Relaxed surfaces of Mg3SiPo (R-3m)

Miller indices refer to the conventional cell with roughly a = 4.6 Å, c = 43.9 Å. A slab's termination, or an adsorbate's site, needn't be the most stable one. Unless it was free, the lattice is the bulk crystal's, which may come from another functional.

A (0001) slab (6 Mg, 2 Po and 2 Si atoms), relaxed in r2SCAN+rVV10:
10
Lattice="4.5593 0 0 -2.2796 3.9484 0 0 0 25.6143" pbc="T T F"
Po 0 0 7.168
Mg 2.28 1.316 8.238
Mg 0 0 10.119
Si 2.28 1.316 10.988
Mg 0 2.632 11.9
Mg 2.28 1.316 13.714
Si 0 2.632 14.626
Mg 0 0 15.495
Mg 0 2.632 17.376
Po 0 0 18.447
